Relaxed crystal structures

ZrO(NO2)2 (Imm2), relaxed in r2SCAN+rVV10:
{"group": "Imm2", "cell": {"a": 3.893, "b": 13.89, "c": 4.034}, "sites": [["Zr", "2a", 0, 0, 0], ["N", "4d", 0, 0.1714, 0.4152], ["O", "2b", 0, 0.5, 0.5746], ["O", "4d", 0, 0.0833, 0.5254], ["O", "4d", 0, 0.1695, 0.1113]]}

ZrO(NO2)2 (P21/m), relaxed in r2SCAN+rVV10:
{"group": "P2_1/m", "cell": {"a": 7.569, "b": 4, "c": 8.061, "beta": 112.43}, "sites": [["Zr", "2e", 0.1848, 0.25, 0.0331], ["O", "2e", 0.8813, 0.25, -0.0212], ["O", "2e", 0.208, 0.25, 0.3221], ["O", "2e", 1.0891, 0.25, 0.7282], ["O", "2e", 0.4553, 0.25, 0.2647], ["O", "2e", 0.3805, 0.25, 0.8908], ["N", "2e", 0.3877, 0.25, 0.3885], ["N", "2e", 0.2547, 0.25, 0.7285]]}

ZrO(NO2)2 (P-1), relaxed in r2SCAN+rVV10:
{"group": "P-1", "cell": {"a": 3.459, "b": 5.45, "c": 44.898, "alpha": 90.48, "beta": 91.39, "gamma": 90.33}, "sites": [["Zr", "2i", 0.2583, 0.673, 0.028], ["Zr", "2i", 0.7688, 1.1567, 0.055], ["Zr", "2i", 0.2863, 0.4909, 0.112], ["Zr", "2i", 0.7978, 0.9794, 0.1372], ["O", "2i", 0.7576, -0.1248, 0.0218], ["O", "2i", 0.756, 0.3972, 0.0195], ["O", "2i", 0.2695, 0.9546, 0.0612], ["O", "2i", 0.2711, 0.4328, 0.0638], ["O", "2i", 0.7826, 0.2238, 0.1023], ["O", "2i", 0.7853, 0.7018, 0.1052], ["O", "2i", 0.297, 0.7674, 0.1454], ["O", "2i", 0.2965, 0.2336, 0.1456], ["O", "2i", 0.7822, 1.0116, 0.1898], ["O", "2i", 0.752, 0.6178, 0.1928], ["N", "2i", 0.6724, 0.8251, 0.2038], ["O", "2i", 0.4934, 0.8451, 0.2269], ["N", "2i", 0.2878, 0.3775, 0.2012], ["O", "2i", 0.2987, 0.3074, 0.224], ["O", "2i", 0.2742, 0.9365, 0.2859], ["O", "2i", -0.0323, 0.5968, 0.2733], ["N", "2i", 0.1738, 0.7297, 0.2878], ["N", "2i", 0.3729, 0.578, 0.3204], ["O", "2i", 0.5857, 0.7066, 0.3348], ["O", "2i", 0.2601, 0.3737, 0.3225], ["O", "2i", -0.1739, 0.1441, 0.3668], ["O", "2i", 0.1509, -0.0925, 0.3975], ["N", "2i", -0.0544, 0.0715, 0.39], ["N", "2i", 0.7748, 0.2502, 0.421], ["O", "2i", 0.5723, 0.4143, 0.4132], ["O", "2i", 0.8873, 0.1771, 0.4444], ["N", "2i", 0.1576, 0.676, 0.4657], ["N", "2i", 0.2997, 0.7462, 0.486]]}

ZrO2 (P21/m), relaxed in r2SCAN+rVV10:
{"group": "P2_1/m", "cell": {"a": 5.412, "b": 3.482, "c": 3.828, "beta": 103.18}, "sites": [["Zr", "2e", 0.7321, 0.25, 0.3276], ["O", "2e", 0.9225, 0.75, 0.2631], ["O", "2e", 0.4366, 0.75, 0.2365]]}

ZrO(NO2)2 (P-1), relaxed in r2SCAN+rVV10:
{"group": "P-1", "cell": {"a": 3.434, "b": 3.908, "c": 60.185, "alpha": 89.74, "beta": 92.36, "gamma": 89.77}, "sites": [["Zr", "2i", 0.2949, 0.0773, 0.0637], ["Zr", "2i", 0.7665, 0.5744, 0.0236], ["Zr", "2i", 0.3567, 0.7314, 0.1515], ["Zr", "2i", 0.828, 0.2302, 0.1112], ["O", "2i", 0.8073, 0.9459, 0.0804], ["O", "2i", 0.254, 0.7092, 0.0068], ["O", "2i", 0.7765, 0.0837, 0.0379], ["O", "2i", 0.2849, 0.5687, 0.0494], ["O", "2i", 0.8689, 0.7278, 0.1683], ["O", "2i", 0.3157, 0.3575, 0.0946], ["O", "2i", 0.837, 0.7399, 0.1245], ["O", "2i", 0.3471, 0.2325, 0.1384], ["O", "2i", 0.5195, 0.9823, 0.2563], ["O", "2i", 0.3287, 0.2191, 0.2007], ["O", "2i", 0.1355, 0.3922, 0.2435], ["O", "2i", 0.7064, 0.8156, 0.215], ["N", "2i", 0.3588, 0.1602, 0.2428], ["N", "2i", 0.4851, 1.0488, 0.2148], ["O", "2i", 0.8625, 0.2047, 0.3441], ["O", "2i", 0.6575, 0.4977, 0.2899], ["O", "2i", 0.4747, 0.6208, 0.3327], ["O", "2i", 0.0449, 1.0815, 0.3013], ["N", "2i", 0.6996, 0.3911, 0.3312], ["N", "2i", 0.8202, 0.3113, 0.3028], ["O", "2i", 0.1932, 0.4549, 0.4328], ["O", "2i", -0.0075, 0.7196, 0.3779], ["O", "2i", -0.1912, 0.8644, 0.42], ["O", "2i", 0.3787, 0.3067, 0.39], ["N", "2i", 0.0332, 0.633, 0.4193], ["N", "2i", 0.1547, 0.5378, 0.3911], ["N", "2i", 0.6056, 0.9531, 0.4694], ["N", "2i", 0.7373, 0.7607, 0.4807]]}

ZrO(NO2)2 (P2), relaxed in r2SCAN+rVV10:
{"group": "P2", "cell": {"a": 5.98, "b": 13.589, "c": 6.542, "beta": 83.92}, "sites": [["Zr", "2e", 0.2179, 0.042, 0.6646], ["Zr", "2e", 0.7444, 0.9223, 0.871], ["O", "1a", 0, -0.0097, 0], ["O", "1d", 0.5, 0.0747, 0.5], ["O", "2e", 0.8588, 0.0041, 0.6394], ["O", "2e", 0.5935, 0.9441, 0.1724], ["O", "2e", 0.3028, 0.1471, 0.9105], ["O", "2e", 1.0226, 0.8109, 0.782], ["O", "2e", 0.1095, 0.1961, 0.6707], ["O", "2e", 0.6749, 0.7672, 0.7909], ["N", "2e", 0.2129, 0.2213, 0.8282], ["N", "2e", 0.8824, 0.7391, 0.7609], ["O", "2e", 0.2223, 0.3035, 0.8878], ["O", "2e", 0.9403, 0.6577, 0.7181], ["N", "2e", 0.2671, 0.4637, 0.3597], ["N", "2e", 0.2879, 0.4612, 0.1869], ["O", "2e", 0.2451, 0.4667, 0.5417]]}

ZrO(NO2)2 (C2/m), relaxed in r2SCAN+rVV10:
{"group": "C2/m", "cell": {"a": 17.69, "b": 4.018, "c": 13.049, "beta": 99.84}, "sites": [["Zr", "4i", 0.7494, 0, 0.1627], ["Zr", "4i", 0.884, 0, 0.9602], ["O", "4i", 0.2231, 0, 0.1424], ["O", "4i", 0.3667, 0, 0.9261], ["O", "4i", 0.8304, 0, 0.0794], ["O", "4i", 0.8293, 0, 0.3102], ["O", "4i", 0.7092, 0, 0.3216], ["N", "4i", 0.7781, 0, 0.3714], ["O", "4i", 0.7949, 0, 0.4637], ["O", "4i", 0.9143, 0, 0.7832], ["O", "4i", 1.0055, 0, 0.9144], ["N", "4i", 0.9851, 0, 0.809], ["O", "4i", 1.0323, 0, 0.7546], ["N", "4i", 0.5887, 0, 0.5391], ["N", "4i", 0.5732, 0, 0.4517], ["O", "4i", 0.5563, 0, 0.3605]]}

Zr2O3(NO3)2 (C2/m), relaxed in r2SCAN+rVV10:
{"group": "C2/m", "cell": {"a": 17.542, "b": 4.005, "c": 12.285, "beta": 105.72}, "sites": [["Zr", "4i", 0.7627, 0, 0.1777], ["Zr", "4i", 0.8809, 0, 0.9572], ["O", "4i", 0.2352, 0, 0.1531], ["O", "4i", 0.3612, 0, 0.9191], ["O", "4i", 0.8387, 0, 0.0883], ["O", "4i", 0.8482, 0, 0.3434], ["O", "4i", 0.7249, 0, 0.342], ["N", "4i", 0.7964, 0, 0.4033], ["O", "4i", 0.8158, 0, 0.5038], ["O", "4i", 0.8965, 0, 0.7624], ["O", "4i", 0.9986, 0, 0.9057], ["N", "4i", 0.9697, 0, 0.7909], ["O", "4i", 1.013, 0, 0.7315]]}

ZrO(NO2)2 (P-1), relaxed in r2SCAN+rVV10:
{"group": "P-1", "cell": {"a": 8.539, "b": 7.932, "c": 14.575, "alpha": 97.25, "beta": 101.53, "gamma": 81.72}, "sites": [["Zr", "2i", 0.5193, 0.9218, 0.1524], ["Zr", "2i", 0.5205, 0.4214, 0.1502], ["Zr", "2i", 0.7647, 0.8092, 0.9651], ["Zr", "2i", 0.7658, 0.3102, 0.9644], ["O", "2i", 0.4665, 0.1742, 0.1157], ["O", "2i", 0.4672, 0.6688, 0.1147], ["O", "2i", 0.7173, 0.0598, 0.9231], ["O", "2i", 0.7247, 0.5601, 0.9263], ["O", "2i", 0.6964, 0.8809, 0.0854], ["O", "2i", 0.7052, 0.3763, 0.085], ["O", "2i", 0.5774, 0.8072, 0.2893], ["O", "2i", 0.6893, 0.4188, 0.2852], ["O", "2i", 0.5612, 1.0798, 0.2911], ["O", "2i", 0.4353, 0.4751, 0.2871], ["N", "2i", 0.5799, 0.9523, 0.3413], ["N", "2i", 0.5787, 0.4576, 0.337], ["O", "2i", 0.5942, 0.9664, 0.4242], ["O", "2i", 0.6074, 0.4755, 0.4202], ["O", "2i", 0.8431, 0.777, 0.8087], ["O", "2i", 0.8437, 0.2698, 0.8042], ["O", "2i", 0.0125, 0.8342, 0.936], ["O", "2i", 0.014, 0.321, 0.9324], ["N", "2i", 0.9781, 0.8236, 0.8408], ["N", "2i", 0.9802, 0.3107, 0.8366], ["O", "2i", 0.0706, 0.8606, 0.7978], ["O", "2i", 0.0761, 0.3427, 0.7944], ["O", "2i", 0.0731, 1.0681, 0.6178], ["O", "2i", 0.8502, 0.1631, 0.5265], ["N", "2i", -0.0255, 1.077, 0.5477], ["N", "2i", 0.0247, 0.4573, 0.5274], ["N", "2i", 0.2091, 0.1808, 0.4053], ["N", "2i", 0.3073, 0.2569, 0.408]]}

ZrO(NO2)2 (P-1), relaxed in HSE06+D3:
{"group": "P-1", "cell": {"a": 3.428, "b": 3.903, "c": 62.098, "alpha": 89.25, "beta": 91.59, "gamma": 89.61}, "sites": [["Zr", "2i", 0.2786, 0.0626, 0.0609], ["Zr", "2i", 0.7605, 0.5672, 0.0227], ["Zr", "2i", 0.3183, 0.6963, 0.1451], ["Zr", "2i", 0.7997, 0.2011, 0.1064], ["O", "2i", 0.7873, 0.928, 0.0769], ["O", "2i", 0.2518, 0.7055, 0.0065], ["O", "2i", 0.7668, 0.0745, 0.0363], ["O", "2i", 0.2723, 0.5561, 0.0473], ["O", "2i", 0.8265, 0.692, 0.1612], ["O", "2i", 0.2911, 0.3313, 0.0906], ["O", "2i", 0.805, 0.7089, 0.1192], ["O", "2i", 0.3118, 0.1989, 0.1326], ["O", "2i", 0.4756, 0.9422, 0.2481], ["O", "2i", 0.2761, 0.1912, 0.1957], ["O", "2i", 0.0951, 0.3503, 0.236], ["O", "2i", 0.6535, 0.7852, 0.2085], ["N", "2i", 0.3165, 0.1193, 0.2352], ["N", "2i", 0.4336, 0.0168, 0.2089], ["O", "2i", 0.8839, 0.187, 0.3375], ["O", "2i", 0.6697, 0.4625, 0.2858], ["O", "2i", 0.5004, 0.5989, 0.3262], ["O", "2i", 0.053, 0.0506, 0.2971], ["N", "2i", 0.7219, 0.3688, 0.3249], ["N", "2i", 0.8316, 0.2808, 0.2984], ["O", "2i", 0.2747, 0.4426, 0.4273], ["O", "2i", 0.0635, 0.7091, 0.3754], ["O", "2i", -0.1078, 0.8521, 0.4156], ["O", "2i", 0.4464, 0.2985, 0.3869], ["N", "2i", 0.1138, 0.6216, 0.4146], ["N", "2i", 0.2249, 0.529, 0.388], ["N", "2i", 0.6712, 0.9455, 0.4669], ["N", "2i", 0.7376, 0.7692, 0.4803]]}

ZrO(NO2)2 (P-1), relaxed in HSE06+D3:
{"group": "P-1", "cell": {"a": 8.604, "b": 7.941, "c": 14.48, "alpha": 93.54, "beta": 98.17, "gamma": 79.22}, "sites": [["Zr", "2i", 0.51, 0.8985, 0.1578], ["Zr", "2i", 0.5101, 0.3987, 0.1524], ["Zr", "2i", 0.7621, 0.8077, 0.9587], ["Zr", "2i", 0.7656, 0.3059, 0.9566], ["O", "2i", 0.4481, 0.1605, 0.1338], ["O", "2i", 0.4498, 0.6564, 0.13], ["O", "2i", 0.7223, 0.0626, 0.9187], ["O", "2i", 0.7245, 0.5648, 0.9266], ["O", "2i", 0.6624, 0.861, 0.0712], ["O", "2i", 0.6783, 0.352, 0.0727], ["O", "2i", 0.5999, 0.7574, 0.2891], ["O", "2i", 0.6971, 0.3826, 0.2746], ["O", "2i", 0.6704, 0.9968, 0.2792], ["O", "2i", 0.454, 0.4169, 0.2982], ["N", "2i", 0.6797, 0.8679, 0.329], ["N", "2i", 0.6003, 0.4005, 0.3355], ["O", "2i", 0.7524, 0.8521, 0.4046], ["O", "2i", 0.6406, 0.4013, 0.4166], ["O", "2i", 0.8868, 0.7727, 0.8122], ["O", "2i", 0.8665, 0.288, 0.8039], ["O", "2i", 0.0168, 0.8352, 0.9419], ["O", "2i", 0.0202, 0.3235, 0.9295], ["N", "2i", 1.0004, 0.8379, 0.8494], ["N", "2i", 0.9985, 0.3195, 0.8371], ["O", "2i", 0.0861, 0.9031, 0.8122], ["O", "2i", 0.0989, 0.3467, 0.795], ["O", "2i", 0.01, 0.8802, 0.5953], ["O", "2i", 0.8773, 0.1359, 0.5658], ["N", "2i", -0.0367, 1.0053, 0.5527], ["N", "2i", -0.0129, 0.4985, 0.5356], ["N", "2i", 0.3281, 0.0922, 0.3773], ["N", "2i", 0.349, 0.0319, 0.3097]]}

ZrO(NO2)2 (P-1), relaxed in r2SCAN+rVV10:
{"group": "P-1", "cell": {"a": 5.341, "b": 6.765, "c": 12.061, "alpha": 96.74, "beta": 95.03, "gamma": 108.7}, "sites": [["Zr", "2i", 0.0891, 0.1736, 0.1164], ["Zr", "2i", 0.3079, 0.6519, 0.0425], ["N", "2i", 0.0659, 0.3864, 0.6073], ["N", "2i", 0.2483, 0.2087, 0.3369], ["N", "2i", 0.248, 0.4769, 0.6695], ["N", "2i", 0.3869, 0.1372, 0.7507], ["O", "2i", 0.0254, 0.5585, 0.9032], ["O", "2i", 0.125, 0.3229, 0.2948], ["O", "2i", 0.1256, 0.7075, 0.4572], ["O", "2i", 0.1797, 0.915, 0.0349], ["O", "2i", 0.2611, 0.0518, 0.662], ["O", "2i", 0.2808, 0.0716, 0.2602], ["O", "2i", 0.3236, 0.2251, 0.4341], ["O", "2i", 0.3044, 0.0855, 0.8475], ["O", "2i", 0.3918, 0.7168, 0.2344], ["O", "2i", 0.4131, 0.3652, 0.0645]]}

ZrO(NO2)2 (P-1), relaxed in r2SCAN+rVV10:
{"group": "P-1", "cell": {"a": 10.593, "b": 6.729, "c": 13.278, "alpha": 93.02, "beta": 84.4, "gamma": 107.69}, "sites": [["Zr", "2i", 0.0105, 0.1469, 0.105], ["Zr", "2i", 0.5159, 0.1449, 0.105], ["Zr", "2i", 0.1421, 0.6416, 0.0419], ["Zr", "2i", 0.6439, 0.6401, 0.0376], ["N", "2i", 0.0226, 0.136, 0.3045], ["N", "2i", 0.5503, 0.1166, 0.3007], ["N", "2i", 0.2464, 0.222, 0.777], ["N", "2i", 0.7586, 0.1858, 0.7735], ["O", "2i", 0.0407, 0.5801, 0.9134], ["O", "2i", 0.5372, 0.5796, 0.912], ["O", "2i", -0.0382, 0.246, 0.2634], ["O", "2i", 0.4942, 0.2421, 0.2675], ["O", "2i", 0.0816, 0.9072, 0.0321], ["O", "2i", 0.5811, 0.9043, 0.0303], ["O", "2i", 0.2028, 0.1688, 0.6977], ["O", "2i", 0.7219, 0.1143, 0.6942], ["O", "2i", 0.0723, 0.0265, 0.2385], ["O", "2i", 0.588, 0.0053, 0.2276], ["O", "2i", 0.0327, 0.1362, 0.3928], ["O", "2i", 0.5662, 0.1028, 0.3868], ["O", "2i", 0.1878, 0.1318, 0.8635], ["O", "2i", 0.6914, 0.1163, 0.861], ["O", "2i", 0.1372, 0.6661, 0.2138], ["O", "2i", 0.6485, 0.6336, 0.2093], ["O", "2i", 0.1887, 0.3483, 0.0607], ["O", "2i", 0.6901, 0.3445, 0.0538], ["O", "2i", 0.1712, 0.5979, 0.5108], ["O", "2i", 0.9781, 0.6434, 0.4009], ["N", "2i", -0.064, 0.5152, 0.4636], ["N", "2i", 0.5487, 0.5491, 0.4848], ["N", "2i", 0.3689, 0.5539, 0.3167], ["N", "2i", 0.2825, 0.4238, 0.2987]]}
